Relaxed structures from a DFT study of interstitial Fe in InAl7N8 (Cm)

They can include metastable forms and reference structures, such as a clean host or a free molecule. Learned potentials proposed many of the starting structures, and made any amorphous part.

A periodic cell (Al28FeIn4N32, charge +2), relaxed in r2SCAN:
65
Lattice="-5.0701 6.3149 5.4776 5.0701 6.3149 -5.4776 -5.1002 6.3149 -5.4806" pbc="T T T"
Al 0.014 11.058 -8.19
N -0.751 9.459 -7.453
Al -2.492 12.624 -7.319
N -0.589 12.615 -7.306
Al -2.604 15.773 -7.328
Al -2.708 9.458 -7.091
Al -0.066 6.33 -5.466
N 1.882 6.399 -5.516
In 0.015 9.458 -5.474
N 2.118 9.457 -5.5
In -5.075 12.609 -5.494
N -2.972 12.612 -5.48
Al -0.066 12.587 -5.465
Al -5.054 15.772 -5.509
N -3.139 15.773 -5.474
Al -5.155 9.459 -5.411
N -3.211 9.459 -5.344
N -0.68 7.782 -4.476
Al -2.551 7.867 -4.482
Al 2.543 7.909 -4.53
N -5.755 7.97 -4.459
N -5.755 10.947 -4.458
Al -2.551 11.05 -4.481
N -0.68 11.135 -4.475
Al -2.518 14.197 -4.55
N -5.79 14.336 -4.464
N -5.789 17.209 -4.465
N -3.163 4.694 -2.75
N 1.962 4.693 -2.752
N -3.163 14.224 -2.751
Al -0.001 4.727 -2.738
Al -5.089 7.898 -2.718
N -3.173 7.89 -2.681
Al -0.003 7.861 -2.74
N 1.907 7.855 -2.731
Al -5.089 11.019 -2.717
N -3.172 11.026 -2.678
Al -0.003 11.057 -2.739
Al -5.055 14.175 -2.711
N -0.688 6.293 -1.968
N -5.786 9.458 -1.967
N -0.689 12.624 -1.967
Al -2.583 6.273 -1.864
Al -2.585 12.645 -1.865
Al -2.478 3.144 -1.847
N -0.541 3.143 -1.813
Al -2.467 9.457 -1.823
N -0.558 9.459 -1.832
Al -7.563 12.606 -1.841
N -5.66 12.616 -1.829
N -3.187 6.202 -0.038
In -5.07 9.458 -0.021
In -10.145 12.621 -0.015
N -8.043 12.619 -0.002
N -2.922 9.459 0.053
Al -2.622 7.692 0.826
Al -2.624 11.223 0.826
Al -2.527 4.692 0.946
Al -7.588 11.033 0.928
N -5.702 7.761 0.996
N -5.702 11.156 0.996
Fe -1.841 9.459 1.841
N -3.163 4.746 2.746
Al -5.072 7.874 2.74
N -3.108 7.908 2.724

A periodic cell (Al28FeIn4N32, charge +2, atomic moments summing to 1.9 μB), relaxed in r2SCAN:
65
Lattice="-5.0701 6.3149 5.4776 5.0701 6.3149 -5.4776 -5.1002 6.3149 -5.4806" pbc="T T T"
Al 0.029 11.085 -8.198
N -0.75 9.458 -7.488
Al -2.5 12.634 -7.31
N -0.593 12.621 -7.306
Al -2.599 15.773 -7.324
Al -2.759 9.458 -7.126
Al -0.071 6.329 -5.465
N 1.878 6.399 -5.511
In 0.003 9.458 -5.49
N 2.106 9.458 -5.503
In -5.063 12.585 -5.51
N -2.962 12.611 -5.473
Al -0.072 12.586 -5.465
Al -5.047 15.773 -5.519
N -3.134 15.773 -5.47
Al -5.157 9.458 -5.412
N -3.21 9.458 -5.357
N -0.678 7.786 -4.479
Al -2.549 7.871 -4.486
Al 2.538 7.913 -4.531
N -5.76 7.978 -4.458
N -5.76 10.938 -4.458
Al -2.549 11.045 -4.485
N -0.679 11.13 -4.479
Al -2.517 14.196 -4.546
N -5.759 14.29 -4.484
N -5.759 17.255 -4.484
N -3.158 4.697 -2.746
Al -0.017 4.74 -2.733
N 1.924 4.734 -2.728
Al -5.091 7.902 -2.719
N -3.176 7.895 -2.681
Al -0.004 7.864 -2.741
N 1.907 7.863 -2.728
Al -5.091 11.015 -2.719
N -3.176 11.02 -2.68
Al -0.004 11.053 -2.741
Al -5.041 14.147 -2.72
N -3.158 14.219 -2.746
N -0.703 6.303 -1.971
N -5.779 9.459 -1.956
N -0.703 12.614 -1.971
Al -2.587 6.28 -1.859
Al -2.588 12.636 -1.858
Al -2.48 3.143 -1.845
N -0.546 3.143 -1.814
Al -2.463 9.458 -1.822
N -0.559 9.458 -1.833
Al -7.57 12.597 -1.832
N -5.663 12.611 -1.828
N -3.193 6.203 -0.034
In -5.056 9.459 -0.01
In -10.132 12.646 -0.032
N -8.032 12.62 0.005
N -2.891 9.458 0.075
Al -2.532 4.689 0.947
Al -2.63 7.675 0.859
Al -7.586 11.035 0.931
Al -2.631 11.241 0.859
N -5.701 7.762 0.995
N -5.701 11.154 0.995
Fe -1.752 9.458 1.817
N -3.163 4.739 2.75
Al -5.087 7.861 2.745
N -3.146 7.868 2.749

A periodic cell (Al28FeIn4N32, charge +4, atomic moments summing to 1.9 μB), relaxed in r2SCAN:
65
Lattice="-5.0701 6.3149 5.4776 5.0701 6.3149 -5.4776 -5.1002 6.3149 -5.4806" pbc="T T T"
Al 0.062 11.114 -8.17
N -0.796 9.459 -7.513
Al -2.488 12.647 -7.297
N -0.592 12.617 -7.291
Al -2.593 15.774 -7.323
Al -2.858 9.459 -7.07
In -5.074 6.333 -5.493
N -2.98 6.304 -5.463
Al -0.068 6.34 -5.457
N 1.878 6.421 -5.516
In 0.006 9.458 -5.458
N 2.106 9.459 -5.502
In -5.073 12.587 -5.493
N -2.98 12.614 -5.463
Al -0.068 12.578 -5.457
Al -5.009 15.774 -5.536
N -3.122 15.774 -5.465
Al -5.17 9.459 -5.375
N -3.226 9.459 -5.31
N -0.687 7.788 -4.473
Al -2.556 7.87 -4.459
Al 2.536 7.919 -4.517
Al -2.555 11.048 -4.458
N -0.686 11.13 -4.473
Al -2.507 14.197 -4.544
N -5.763 7.963 -4.433
N -5.763 10.956 -4.434
N -5.814 14.373 -4.431
N -5.813 17.176 -4.43
Fe -6.84 15.774 -3.599
N 1.975 4.679 -2.757
N -3.148 4.693 -2.743
Al -0.026 4.732 -2.73
Al -5.081 7.904 -2.698
Al 0.001 7.865 -2.734
N 1.907 7.855 -2.72
Al -5.081 11.014 -2.699
Al 0.001 11.053 -2.734
Al -5.009 14.119 -2.693
N -3.148 14.225 -2.744
N -3.168 7.896 -2.647
N -3.168 11.022 -2.647
N -0.682 6.299 -1.955
N -0.682 12.619 -1.955
Al -2.574 6.277 -1.851
N -5.774 9.459 -1.946
Al -2.574 12.64 -1.851
Al -2.466 3.144 -1.835
N -0.514 3.144 -1.792
Al -2.451 9.459 -1.812
N -0.554 9.459 -1.817
Al -7.557 12.586 -1.82
N -5.661 12.617 -1.814
N -3.192 6.182 -0.038
In -5.085 9.459 -0.003
N -2.89 9.459 0.152
Al -2.681 7.652 0.845
Al -2.681 11.267 0.846
Al -7.577 11.035 0.933
Al -2.534 4.685 0.961
N -5.688 7.755 1.004
N -5.688 11.162 1.004
Al -5.096 7.872 2.749
N -3.095 7.924 2.721
N -3.163 4.749 2.757

A periodic cell (Al28FeIn4N32, charge +4, atomic moments summing to 3.7 μB), relaxed in r2SCAN:
65
Lattice="-5.0701 6.3149 5.4776 5.0701 6.3149 -5.4776 -5.1002 6.3149 -5.4806" pbc="T T T"
Al 0.084 11.142 -8.163
N -0.767 9.459 -7.538
Al -2.501 12.644 -7.29
N -0.598 12.623 -7.291
Al -2.588 15.774 -7.33
Al -2.909 9.46 -7.122
Al -4.976 15.774 -5.577
N -2.974 6.302 -5.454
Al -0.078 6.341 -5.457
In -5.068 6.353 -5.503
N 1.869 6.414 -5.509
In 0 9.459 -5.464
N 2.099 9.459 -5.499
In -5.067 12.565 -5.504
N -2.973 12.616 -5.454
Al -0.078 12.578 -5.457
N -3.11 15.774 -5.46
Al -5.169 9.458 -5.375
N -3.22 9.459 -5.335
N -0.688 7.791 -4.475
Al -2.557 7.876 -4.465
Al 2.532 7.916 -4.516
Al -2.557 11.042 -4.466
N -0.688 11.128 -4.476
Al -2.502 14.191 -4.537
N -5.767 7.971 -4.435
N -5.767 10.947 -4.435
N -5.781 14.314 -4.444
N -5.781 17.235 -4.444
Fe -6.678 15.774 -3.683
N -3.134 4.698 -2.735
Al -0.039 4.745 -2.719
N 1.925 4.717 -2.723
Al -5.086 7.906 -2.702
N -3.174 7.902 -2.65
Al 0.002 7.863 -2.739
N 1.906 7.86 -2.716
Al -5.086 11.011 -2.703
N -3.174 11.016 -2.65
Al 0.001 11.055 -2.739
Al -4.986 14.092 -2.685
N -3.135 14.218 -2.735
N -0.697 6.31 -1.955
N -0.696 12.608 -1.955
N -5.772 9.459 -1.943
Al -2.464 3.143 -1.827
N -0.519 3.145 -1.791
Al -2.576 6.292 -1.841
Al -2.451 9.459 -1.815
N -0.554 9.459 -1.826
Al -7.572 12.59 -1.812
N -5.668 12.609 -1.814
Al -2.575 12.625 -1.841
N -3.2 6.19 -0.031
In -5.087 9.459 -0.001
N -2.865 9.459 0.165
Al -2.736 7.653 0.894
Al -7.571 11.041 0.94
Al -2.735 11.267 0.893
Al -2.538 4.687 0.961
N -5.683 7.758 1.005
N -5.682 11.161 1.005
N -3.164 4.744 2.761
Al -5.109 7.858 2.759
N -3.145 7.887 2.756

A periodic cell (Al28FeIn4N32, atomic moments summing to 2 μB), relaxed in r2SCAN:
65
Lattice="-5.0701 6.3149 5.4776 5.0701 6.3149 -5.4776 -5.1002 6.3149 -5.4806" pbc="T T T"
Al -0.063 11.042 -8.185
N -0.755 9.489 -7.437
Al -2.635 9.485 -7.306
Al -2.528 12.624 -7.302
N -0.612 12.626 -7.289
Al -2.709 15.722 -7.348
N 1.935 6.313 -5.452
N -3.172 9.462 -5.455
In -0.005 9.459 -5.49
N 2.103 9.463 -5.455
In -5.088 12.632 -5.464
N -2.982 12.627 -5.474
Al 0.017 6.307 -5.42
Al -5.122 9.462 -5.43
Al -0.043 12.623 -5.442
N -3.206 15.77 -5.441
N -0.667 7.773 -4.472
Al -2.541 7.88 -4.531
Al 2.544 7.887 -4.522
N -5.752 7.983 -4.476
N -5.747 10.934 -4.466
Al -2.547 11.046 -4.542
N -0.678 11.151 -4.485
Al -2.554 14.21 -4.532
N -5.754 14.331 -4.478
N -5.745 17.266 -4.463
Al -0.029 4.752 -2.678
N 1.89 4.757 -2.712
N 1.857 7.831 -2.735
Al -5.109 7.888 -2.733
N -3.186 7.906 -2.714
Al -0.045 7.854 -2.727
Al -5.062 11.029 -2.733
N -3.167 11.03 -2.732
Al -0.038 11.071 -2.746
N -3.178 14.24 -2.715
Al -5.098 14.269 -2.744
N -3.233 4.716 -2.647
N -5.867 9.404 -2.021
N -0.728 12.63 -1.973
N -0.736 6.317 -1.925
Al -7.655 12.722 -1.903
N -5.698 12.739 -1.902
Al -2.507 3.154 -1.799
N -0.593 3.152 -1.789
Al -2.617 6.318 -1.802
Al -2.49 9.473 -1.843
N -0.573 9.471 -1.833
Al -2.615 12.632 -1.836
Fe -6.421 11.072 -0.886
N -3.159 6.32 0.041
In -4.961 9.412 0.032
N -2.894 9.472 0
Al -0.043 9.477 0.03
N -8.046 12.614 -0.008
Al -2.516 7.893 0.95
Al -2.528 4.73 0.957
N -5.751 7.773 1.009
Al -2.519 11.058 0.961
Al -7.697 11.035 1.061
N -5.8 11.161 1.126
N -3.203 4.761 2.739
N -3.222 7.929 2.73
Al -5.126 7.891 2.752
In -5.062 6.311 5.453

A periodic cell (Al28FeIn4N32, charge -2), relaxed in r2SCAN:
65
Lattice="-5.0701 6.3149 5.4776 5.0701 6.3149 -5.4776 -5.1002 6.3149 -5.4806" pbc="T T T"
Al -0.012 11.021 -8.121
N -0.748 9.452 -7.401
Al -2.523 12.636 -7.302
N -0.61 12.624 -7.291
Al -2.703 15.774 -7.337
Al -2.627 9.406 -7.202
N 1.832 6.747 -5.766
In 0.015 9.392 -5.452
N 2.112 9.552 -5.467
N -2.949 12.666 -5.489
N -3.259 15.794 -5.508
N -3.188 9.436 -5.403
Al -5.136 9.463 -5.409
In -5.049 12.575 -5.447
Al -0.038 12.652 -5.449
Al 2.519 7.943 -4.574
Al -2.533 11.062 -4.568
Al -2.544 14.282 -4.607
N -0.725 7.712 -4.478
Al -2.597 7.832 -4.522
N -5.772 7.982 -4.476
N -0.662 11.15 -4.524
N -5.741 10.921 -4.406
N -5.727 14.245 -4.447
N -5.684 17.204 -4.367
Al -0.04 7.831 -2.756
N 1.862 7.833 -2.76
N -3.161 11.115 -2.833
Al -0.04 11.066 -2.774
N -3.188 14.342 -2.84
N -3.215 4.735 -2.658
Al -0.059 4.752 -2.718
Al -5.144 7.904 -2.726
N -3.222 7.885 -2.717
Al -5.107 14.213 -2.714
Al -5.083 11.015 -2.586
N 1.876 4.696 -2.505
N -0.687 12.662 -2.054
N -5.931 9.411 -2.009
Al -2.566 12.785 -2.01
N -0.724 6.315 -1.908
Al -2.486 9.439 -1.886
N -0.562 9.454 -1.896
N -5.783 12.664 -1.857
N -0.593 3.149 -1.79
Al -2.509 3.182 -1.82
Al -2.611 6.318 -1.801
Al -7.655 12.616 -1.816
Fe -3.273 11.118 -0.614
N -3.165 6.291 0.043
N -2.684 9.316 0.017
Al -0.143 9.424 0.019
In -5.065 9.604 -0.043
Al -5.095 12.521 -0.015
N -8.186 12.617 -0.007
In -0.159 12.574 -0.035
Al -2.515 4.75 0.981
Al -2.496 7.807 0.982
N -5.717 7.851 0.956
Al -7.759 11.047 0.959
N -5.941 11.179 1.11
Al -2.454 10.758 1.282
N -3.216 4.756 2.746
Al -5.079 7.923 2.711
N -3.189 7.882 2.776

A periodic cell (Al28FeIn4N32, charge -2, atomic moments summing to 1.8 μB), relaxed in r2SCAN:
65
Lattice="-5.0701 6.3149 5.4776 5.0701 6.3149 -5.4776 -5.1002 6.3149 -5.4806" pbc="T T T"
Al 0 11.029 -8.097
N -0.747 9.45 -7.402
Al -2.522 12.633 -7.314
N -0.61 12.632 -7.282
Al -2.763 15.773 -7.33
Al -2.63 9.424 -7.228
N 1.83 6.671 -5.657
N 2.108 9.534 -5.456
In -5.04 12.553 -5.464
N -2.946 12.642 -5.492
N -3.305 15.787 -5.495
In 0.007 9.414 -5.446
Al -5.133 9.457 -5.413
N -3.187 9.45 -5.421
Al -2.531 11.058 -4.556
Al -2.581 14.279 -4.597
N -0.747 7.74 -4.483
Al -2.614 7.843 -4.524
Al 2.529 7.946 -4.538
N -5.767 7.98 -4.478
N -0.664 11.172 -4.533
N -5.747 10.91 -4.421
N -5.661 14.179 -4.392
N -5.62 17.251 -4.346
Al -0.044 7.832 -2.768
N 1.843 7.82 -2.755
N -3.159 11.075 -2.802
Al -0.037 11.079 -2.79
N -3.176 14.323 -2.789
Al -0.071 4.748 -2.74
Al -5.161 7.919 -2.715
N -3.229 7.885 -2.715
Al -5.09 14.192 -2.676
N -3.212 4.727 -2.633
N 1.885 4.705 -2.599
Al -5.119 10.984 -2.595
N -6.018 9.408 -2.054
N -0.674 12.677 -2.057
N -0.532 9.463 -1.961
Al -2.53 12.776 -1.995
N -0.724 6.314 -1.917
Al -2.455 9.41 -1.868
Al -2.5 3.184 -1.805
N -0.585 3.16 -1.788
Al -2.609 6.317 -1.802
Al -7.665 12.625 -1.825
N -5.79 12.648 -1.838
Fe -3.392 11.181 -0.637
In -5.093 9.593 -0.078
N -3.157 6.31 0.046
Al -5.11 6.364 0.031
N -2.308 9.325 0
Al -0.262 9.404 0.026
Al -5.204 12.538 0.011
N -8.179 12.626 -0.014
In -0.134 12.589 -0.045
Al -2.519 4.749 0.98
Al -2.437 7.804 0.982
N -5.759 7.856 0.96
Al -7.796 11.039 0.965
N -5.989 11.188 1.12
Al -2.362 10.75 1.221
N -3.225 4.775 2.74
Al -5.078 7.941 2.692
N -3.184 7.897 2.753

A periodic cell (Al28FeIn4N32, charge -1, atomic moments summing to 1.1 μB), relaxed in r2SCAN:
65
Lattice="-5.0701 6.3149 5.4776 5.0701 6.3149 -5.4776 -5.1002 6.3149 -5.4806" pbc="T T T"
Al 0.001 11.013 -8.126
N -0.747 9.452 -7.407
Al -2.526 12.62 -7.312
N -0.613 12.61 -7.295
Al -2.681 15.769 -7.339
Al -2.63 9.416 -7.226
N 1.786 6.741 -5.687
In 0.012 9.417 -5.459
N 2.113 9.546 -5.47
In -5.064 12.587 -5.452
N -2.959 12.638 -5.483
N -3.204 15.785 -5.497
N -3.197 9.445 -5.424
Al -5.14 9.461 -5.419
Al -0.041 12.64 -5.448
Al -2.542 11.041 -4.553
Al -2.532 14.252 -4.596
N -0.749 7.763 -4.456
Al -2.615 7.856 -4.518
N -5.769 7.976 -4.477
Al 2.523 7.961 -4.544
N -0.67 11.149 -4.502
N -5.745 14.272 -4.466
N -5.745 10.924 -4.423
N -5.643 17.182 -4.391
N -3.166 11.048 -2.785
Al -0.033 11.062 -2.759
N -3.191 14.319 -2.825
N -3.199 4.73 -2.674
Al -0.055 4.751 -2.707
Al -0.041 7.842 -2.74
N 1.86 7.839 -2.742
Al -5.136 7.887 -2.727
N -3.219 7.889 -2.706
Al -5.117 14.214 -2.724
N 1.883 4.694 -2.6
Al -5.109 11.002 -2.628
N -5.908 9.403 -2.016
N -0.678 12.663 -2.041
Al -2.54 12.784 -1.997
N -0.723 6.315 -1.914
N -5.774 12.652 -1.861
N -0.592 3.147 -1.797
Al -2.507 3.182 -1.822
Al -2.611 6.311 -1.806
Al -2.47 9.42 -1.85
N -0.564 9.457 -1.847
Al -7.655 12.615 -1.826
Fe -3.351 11.258 -0.619
In -5.103 9.58 -0.054
N -3.166 6.287 0.037
N -2.851 9.322 0.012
Al -0.034 9.418 0.024
N -8.155 12.62 -0.003
Al -5.192 12.602 0.006
In -0.126 12.576 -0.027
Al -2.519 4.751 0.974
N -5.719 7.835 0.965
Al -2.519 7.81 0.968
Al -7.721 11.051 0.962
N -5.889 11.184 1.102
Al -2.379 10.739 1.217
N -3.21 4.746 2.749
Al -5.071 7.92 2.712
N -3.182 7.88 2.766

A periodic cell (Al28FeIn4N32, charge +1, atomic moments summing to 2.9 μB), relaxed in r2SCAN:
65
Lattice="-5.0701 6.3149 5.4776 5.0701 6.3149 -5.4776 -5.1002 6.3149 -5.4806" pbc="T T T"
Al -0.065 11.036 -8.177
N -0.753 9.473 -7.435
Al -2.729 15.686 -7.36
Al -2.635 9.496 -7.307
Al -2.522 12.615 -7.304
N -0.607 12.632 -7.286
N 1.932 6.313 -5.457
N -3.173 9.467 -5.458
In -0.004 9.472 -5.488
N 2.103 9.462 -5.452
N -2.984 12.624 -5.479
Al 0.022 6.361 -5.407
Al -5.121 9.466 -5.448
Al -0.042 12.615 -5.436
N -3.186 15.776 -5.441
N -0.676 7.792 -4.466
Al -2.547 7.896 -4.526
Al 2.549 7.885 -4.532
N -5.749 8 -4.464
N -5.755 10.94 -4.491
Al -2.543 11.048 -4.541
N -0.671 11.152 -4.47
Al -2.562 14.196 -4.523
N -5.748 14.316 -4.47
N -5.742 17.26 -4.457
Al -5.055 11.03 -2.793
Al -0.021 4.749 -2.707
N 1.892 4.758 -2.72
N 1.866 7.822 -2.743
Al -5.1 7.896 -2.726
N -3.186 7.909 -2.711
Al -0.047 7.858 -2.728
N -3.169 11.032 -2.728
Al -0.029 11.071 -2.731
N -3.183 14.233 -2.71
Al -5.091 14.253 -2.734
N -3.226 4.714 -2.636
N -0.739 6.307 -1.96
N -5.81 9.457 -1.968
N -0.716 12.628 -1.959
N -5.658 12.676 -1.85
Al -7.672 12.76 -1.909
Al -2.505 3.146 -1.794
N -0.594 3.158 -1.81
Al -2.619 6.323 -1.798
Al -2.486 9.475 -1.844
N -0.562 9.468 -1.821
Al -2.604 12.631 -1.835
Fe -6.613 11.061 -0.892
N -3.159 6.325 0.043
In 0.011 6.318 -0.018
In -4.981 9.367 0.05
N -2.916 9.482 -0.007
Al -0.038 9.473 0.04
N -8.043 12.615 -0.003
Al -2.531 4.734 0.948
Al -2.512 7.9 0.94
N -5.764 7.754 1.023
Al -2.52 11.059 0.958
N -5.745 11.15 1.032
Al -7.709 11.038 1.096
N -3.215 7.942 2.722
N -3.177 4.761 2.757
Al -5.127 7.887 2.759
In -5.069 6.316 5.471

A periodic cell (Al28FeIn4N32, charge +3, atomic moments summing to 1 μB), relaxed in r2SCAN:
65
Lattice="-5.0701 6.3149 5.4776 5.0701 6.3149 -5.4776 -5.1002 6.3149 -5.4806" pbc="T T T"
Al 0.035 11.082 -8.176
N -0.772 9.458 -7.49
Al -2.489 12.636 -7.314
N -0.591 12.618 -7.305
Al -2.599 15.773 -7.334
Al -2.757 9.459 -7.08
Al -0.068 6.334 -5.467
N 1.88 6.409 -5.523
In 0.008 9.458 -5.473
N 2.11 9.458 -5.507
In -5.077 12.6 -5.498
N -2.978 12.614 -5.478
Al -0.068 12.583 -5.467
Al -5.03 15.773 -5.536
N -3.131 15.773 -5.476
Al -5.162 9.459 -5.402
N -3.218 9.458 -5.334
Al -2.512 14.196 -4.551
N -0.684 7.783 -4.481
Al -2.554 7.867 -4.476
Al 2.539 7.913 -4.532
N -5.759 7.966 -4.454
N -5.759 10.951 -4.453
Al -2.553 11.049 -4.476
N -0.684 11.133 -4.481
N -5.808 14.359 -4.449
N -5.807 17.187 -4.449
N -3.158 4.694 -2.752
N 1.976 4.679 -2.763
N -3.158 14.223 -2.753
Al -0.011 4.727 -2.738
Al -5.085 7.9 -2.716
N -3.17 7.891 -2.671
Al -0.001 7.861 -2.746
N 1.907 7.854 -2.733
Al -5.085 11.016 -2.715
N -3.17 11.025 -2.671
Al -0.001 11.056 -2.745
Al -5.035 14.15 -2.699
N -0.683 6.295 -1.967
N -5.78 9.458 -1.966
N -0.683 12.622 -1.968
Al -2.578 6.273 -1.865
Al -2.578 12.644 -1.865
Al -2.474 3.143 -1.848
N -0.532 3.144 -1.809
Al -2.46 9.458 -1.83
N -0.556 9.458 -1.834
Al -7.559 12.595 -1.836
N -5.661 12.613 -1.827
N -3.19 6.192 -0.045
In -5.08 9.458 -0.021
In -10.147 12.631 -0.021
N -8.048 12.617 0
N -2.904 9.458 0.084
Al -2.657 7.675 0.823
Al -2.657 11.241 0.822
Al -2.531 4.688 0.946
Al -7.581 11.034 0.927
N -5.693 7.759 0.995
N -5.693 11.158 0.995
Fe -1.79 9.458 1.836
N -3.163 4.748 2.745
Al -5.081 7.876 2.74
N -3.094 7.923 2.715

A periodic cell (Al28FeIn4N32, charge +3, atomic moments summing to 2.8 μB), relaxed in r2SCAN:
65
Lattice="-5.0701 6.3149 5.4776 5.0701 6.3149 -5.4776 -5.1002 6.3149 -5.4806" pbc="T T T"
Al 0.049 11.099 -8.184
N -0.77 9.459 -7.519
Al -2.5 12.638 -7.306
N -0.595 12.619 -7.308
Al -2.591 15.776 -7.338
Al -2.818 9.468 -7.111
Al -5 15.772 -5.565
N -2.972 6.303 -5.47
Al -0.073 6.334 -5.467
N 1.874 6.406 -5.515
In 0.001 9.457 -5.487
N 2.103 9.459 -5.506
In -5.064 12.574 -5.515
N -2.966 12.613 -5.47
Al -0.077 12.581 -5.469
N -3.118 15.774 -5.474
Al -5.165 9.457 -5.398
N -3.217 9.459 -5.341
N -0.685 7.787 -4.485
Al -2.555 7.872 -4.479
Al 2.535 7.914 -4.53
N -5.763 7.968 -4.454
N -5.764 10.943 -4.453
Al -2.552 11.046 -4.478
N -0.683 11.127 -4.485
Al -2.508 14.193 -4.547
N -5.766 14.302 -4.476
N -5.781 17.226 -4.466
N -3.15 4.697 -2.747
Al -0.027 4.741 -2.732
N 1.924 4.719 -2.73
Al -5.088 7.901 -2.717
N -3.174 7.899 -2.668
Al -0.001 7.861 -2.749
N 1.907 7.861 -2.729
Al -5.087 11.015 -2.717
N -3.173 11.022 -2.668
Al 0 11.057 -2.749
Al -5.014 14.125 -2.705
N -3.147 14.221 -2.746
N -0.699 6.305 -1.971
N -5.774 9.459 -1.96
N -0.694 12.615 -1.97
Al -2.582 6.282 -1.858
Al -2.578 12.635 -1.855
Al -2.472 3.145 -1.842
N -0.534 3.145 -1.806
Al -2.456 9.461 -1.826
N -0.555 9.459 -1.84
Al -7.568 12.599 -1.828
N -5.664 12.611 -1.828
N -3.2 6.194 -0.041
In -5.08 9.459 -0.014
In -10.142 12.645 -0.031
N -2.885 9.462 0.109
Al -2.535 4.689 0.946
Al -2.687 7.666 0.855
Al -7.579 11.039 0.931
Al -2.681 11.251 0.867
N -5.69 7.759 0.995
N -5.692 11.158 0.994
Fe -1.671 9.433 1.777
N -3.162 4.748 2.748
Al -5.094 7.867 2.746
N -3.132 7.899 2.742

A periodic cell (Al28FeIn4N32, charge +1, atomic moments summing to 2.9 μB), relaxed in r2SCAN:
65
Lattice="-5.0701 6.3149 5.4776 5.0701 6.3149 -5.4776 -5.1002 6.3149 -5.4806" pbc="T T T"
Al -0.068 11.041 -8.195
N -0.765 9.498 -7.431
Al -2.651 9.504 -7.32
Al 2.493 9.502 -7.332
Al -2.584 12.637 -7.29
Al -2.664 15.816 -7.287
N -0.665 12.591 -7.247
N -3.015 6.329 -5.467
N -3.157 9.51 -5.49
In -0.024 9.505 -5.484
N 2.106 9.503 -5.472
N -3.016 12.68 -5.466
Al -0.048 6.353 -5.418
N 1.893 6.353 -5.439
Al -0.05 12.652 -5.416
Al -5.14 15.82 -5.415
N -3.196 15.82 -5.439
Al -2.516 7.86 -4.549
Al 2.49 7.921 -4.504
Al -2.521 11.146 -4.546
Al -2.581 14.247 -4.518
N -5.788 14.348 -4.458
N -5.787 17.29 -4.455
N -0.665 7.819 -4.446
N -5.786 8.032 -4.443
N -5.79 10.973 -4.444
N -0.666 11.188 -4.443
Fe -4.106 9.494 -3.664
N -3.231 4.752 -2.711
Al -0.054 4.794 -2.742
N 1.853 4.781 -2.712
N -3.205 7.902 -2.672
Al -0.042 7.902 -2.698
N 1.874 7.903 -2.694
N -3.213 11.101 -2.678
Al -0.04 11.101 -2.697
Al -5.138 14.27 -2.721
N -3.23 14.253 -2.713
Al -5.243 7.813 -2.632
Al -5.232 11.188 -2.635
N -5.827 9.499 -1.951
N -0.662 3.188 -1.891
N -0.746 6.336 -1.946
N -0.75 12.665 -1.949
Al -2.628 6.322 -1.806
N -0.587 9.503 -1.789
Al -7.652 12.682 -1.814
N -5.735 12.723 -1.77
Al -2.632 12.683 -1.809
Al -2.48 9.5 -1.744
Al -0.241 3.19 -0.095
In -0.019 0.027 0.004
N -3.18 6.34 0.041
In -0.02 6.349 0.011
In -5.097 9.501 0.012
N -2.991 9.504 0.043
Al -2.581 4.772 0.974
N -5.774 7.806 1.005
Al -2.562 7.92 0.97
Al -7.651 11.076 0.961
Al -2.562 11.088 0.969
N -5.775 11.199 1.003
Al -5.124 7.895 2.739
N -3.194 4.785 2.785
N -3.218 7.912 2.767

A periodic cell (Al28FeIn4N32, atomic moments summing to 2 μB), relaxed in r2SCAN:
65
Lattice="-5.0701 6.3149 5.4776 5.0701 6.3149 -5.4776 -5.1002 6.3149 -5.4806" pbc="T T T"
Al -0.012 11.065 -8.273
Al -2.41 9.472 -7.494
N -0.572 9.455 -7.543
Al 2.441 9.442 -7.383
Al -2.52 12.596 -7.296
N -0.611 12.585 -7.276
Al -2.646 15.763 -7.266
N -2.957 6.296 -5.457
In -5.073 6.484 -5.496
N -2.674 9.431 -5.494
In -0.108 9.439 -5.51
In -5.085 12.451 -5.474
N -2.975 12.572 -5.463
Al -0.066 12.623 -5.458
Al -5.125 15.771 -5.453
N 2.141 9.454 -5.438
N -3.179 15.754 -5.433
Al -2.468 7.844 -4.517
Al -2.477 11.025 -4.524
Al -2.571 14.17 -4.539
N -5.728 14.254 -4.53
N -5.72 17.297 -4.54
N -0.567 7.725 -4.421
Al 2.29 7.741 -4.427
N -0.572 11.155 -4.433
N -6.044 7.862 -4.265
N -6.05 11.072 -4.258
N 1.954 4.758 -2.795
Al -5.09 14.154 -2.787
N -3.202 4.72 -2.739
Al -0.01 4.733 -2.73
Al -5.142 7.876 -2.672
N -3.215 7.879 -2.743
Al -5.145 11.024 -2.664
N -3.222 11.001 -2.75
N -3.209 14.167 -2.743
Al -0.059 7.843 -2.642
N 1.817 7.844 -2.607
Al -0.065 11.028 -2.65
N -0.766 12.593 -1.95
N -0.743 3.11 -1.93
N -0.746 6.263 -1.936
N -5.818 9.449 -1.914
Al -2.626 6.284 -1.837
Al -2.542 9.443 -1.849
N -0.64 9.438 -1.808
Al -7.59 12.618 -1.812
N -5.679 12.629 -1.79
Al -2.638 12.598 -1.843
Fe 0.768 2.982 -0.848
N -3.221 6.338 -0.014
In -5.064 9.443 0.036
N -2.957 9.453 -0.014
Al -5.134 12.574 0.033
N -3.218 12.567 -0.017
Al -0.999 3.162 0.357
Al -2.5 7.862 0.888
Al -7.634 11.02 0.943
Al -2.493 11.048 0.882
N -5.768 7.75 0.998
N -5.758 11.127 1.016
Al -2.791 4.851 1.054
Al -5.102 7.796 2.726
N -3.124 7.841 2.692
N -3.258 4.738 2.871
